Relaxed point defects in Ge4Te3Se (R3m)

Each is one defect in a periodic cell, named by the atoms that it adds and removes. Nearby atoms may have rearranged, and its site needn't be the most stable one. Unless it was free, the lattice is the bulk crystal's, which may come from another functional.

Ga in place of one Ge atom (GaGe23Se6Te18, charge +1), relaxed in HSE06:
48
Lattice="0 -9.5102 -3.5949 0 0 10.7847 -12.3541 -2.3775 -3.5949" pbc="T T T"
Te -10.36 -10.676 -5.655
Ge -12.272 -9.837 -3.811
Ge -4.051 -9.757 -3.726
Ge -9.846 -6.005 -3.65
Ge -8.404 -9.509 -3.467
Ge -0.153 -9.474 -3.482
Ge -6.164 -5.944 -3.382
Se -8.017 -4.725 -2.257
Te -10.421 -8.259 -2.181
Te -2.146 -8.182 -2.178
Te -6.281 -8.287 -2.07
Te -3.776 -4.506 -1.756
Ge -8.16 -7.421 -0.158
Ge -9.982 -10.775 -0.115
Ge -5.933 -3.624 -0.061
Ge -4.272 -7.152 0.143
Ge -10.345 -3.566 0.127
Ge -6.272 -10.698 0.152
Ga -2.43 -3.614 0.473
Se -12.352 -2.473 1.184
Se -8.215 -9.533 1.28
Te -0.172 -2.446 1.325
Te -6.307 -5.887 1.445
Se -4.255 -2.283 1.41
Te -4.132 -9.513 1.511
Te -8.29 -2.349 1.534
Te -12.345 -9.449 1.566
Te -2.106 -5.996 1.556
Te -10.315 -5.869 1.575
Ge -5.846 -8.408 3.405
Ge -12.176 -4.998 3.44
Ge -4.034 -5.031 3.422
Ge -1.781 -1.321 3.401
Ge -2.111 -8.27 3.723
Ge -10.247 -8.319 3.784
Ge -8.318 -4.765 3.8
Ge -0.078 -4.71 3.776
Se -4.088 -7.138 4.814
Se -12.163 -7.133 4.857
Te -6.211 -10.598 5.035
Te -10.368 -3.495 5.048
Te -2.156 -3.518 5.013
Te -6.207 -3.511 5.149
Te -8.124 -7.085 5.247
Ge -8.038 -2.642 7.037
Ge -1.634 -5.951 7.063
Ge -4.141 -2.327 7.396
Te -2.084 -1.093 8.757

Ga in place of one Ge atom (GaGe23Se6Te18, atomic moments summing to 0.6 μB), relaxed in HSE06:
48
Lattice="0 -9.5102 -3.5949 0 0 10.7847 -12.3541 -2.3775 -3.5949" pbc="T T T"
Te -10.377 -10.624 -5.634
Ge -12.255 -9.777 -3.784
Ge -4.051 -9.737 -3.748
Ge -9.953 -5.99 -3.745
Ge -8.397 -9.457 -3.443
Ge -0.138 -9.464 -3.417
Ge -6.204 -5.87 -3.403
Se -8.165 -4.729 -2.337
Te -10.426 -8.213 -2.172
Te -2.181 -8.206 -2.167
Te -6.282 -8.233 -2.045
Te -4.088 -4.65 -1.943
Ge -9.994 -10.762 -0.155
Ge -8.14 -7.393 -0.169
Ge -5.912 -3.606 -0.118
Ge -6.271 -10.681 0.13
Ge -10.4 -3.536 0.128
Ge -4.285 -7.09 0.16
Ga -2.259 -3.495 0.237
Se -8.211 -9.519 1.249
Se -12.344 -2.394 1.235
Se -4.195 -2.306 1.312
Te -6.321 -5.846 1.447
Te -4.169 -9.468 1.516
Te -2.135 -5.915 1.51
Te -8.307 -2.319 1.533
Te -0.062 -2.348 1.491
Te -10.374 -5.859 1.561
Ge -5.872 -8.398 3.401
Ge -12.251 -4.998 3.403
Ge -4.017 -5.022 3.366
Ge -1.761 -1.272 3.403
Ge -10.374 -8.285 3.748
Ge -2.158 -8.299 3.744
Ge -8.378 -4.727 3.778
Ge -0.129 -4.705 3.767
Se -12.313 -7.121 4.843
Se -4.109 -7.133 4.812
Te -6.285 -10.593 5.011
Te -10.429 -3.471 5.013
Te -2.195 -3.483 4.993
Te -0.062 -7.073 5.145
Te -6.251 -3.496 5.141
Te -8.267 -7.086 5.152
Ge -1.744 -5.993 7.026
Ge -8.104 -2.619 6.99
Ge -4.234 -2.342 7.382
Te -2.136 -1.146 8.788

Ga in place of one Ge atom (GaGe23Se6Te18, charge -1), relaxed in HSE06:
48
Lattice="0 -9.5102 -3.5949 0 0 10.7847 -12.3541 -2.3775 -3.5949" pbc="T T T"
Te -10.361 -10.596 -5.585
Ge -4.027 -9.758 -3.755
Ge -9.991 -5.998 -3.761
Ge -12.243 -9.753 -3.743
Ge -8.372 -9.454 -3.4
Ge -0.108 -9.465 -3.369
Ge -6.24 -5.877 -3.418
Se -8.208 -4.746 -2.357
Se -12.317 -11.878 -2.324
Te -10.408 -8.203 -2.152
Te -2.17 -8.227 -2.145
Te -6.256 -8.216 -2.014
Te -12.345 -4.692 -2.027
Te -4.14 -4.686 -2.016
Ge -9.988 -10.769 -0.182
Ge -8.105 -7.376 -0.169
Ge -5.843 -3.584 -0.13
Ga -2.139 -3.511 0.004
Ge -6.261 -10.691 0.118
Ge -10.431 -3.556 0.124
Ge -4.238 -7.083 0.212
Se -8.191 -9.519 1.233
Se -4.131 -2.321 1.273
Te -6.297 -5.829 1.441
Te -4.174 -9.478 1.55
Te -8.297 -2.323 1.539
Te -10.394 -5.876 1.553
Te -2.131 -5.893 1.551
Ge -5.852 -8.399 3.427
Ge -12.254 -5.012 3.387
Ge -3.971 -5.023 3.355
Ge -1.725 -1.284 3.401
Ge -10.387 -8.292 3.746
Ge -2.166 -8.309 3.739
Ge -0.153 -4.751 3.771
Ge -8.378 -4.716 3.767
Se -12.331 -7.142 4.822
Se -4.083 -7.137 4.837
Te -6.309 -10.615 5.028
Te -10.434 -3.474 5
Te -2.179 -3.476 5.004
Te -6.272 -3.501 5.148
Te -8.294 -7.08 5.156
Te -0.062 -7.112 5.152
Ge -1.767 -6.037 7.015
Ge -8.111 -2.621 6.985
Ge -4.244 -2.319 7.375
Te -2.148 -1.118 8.773
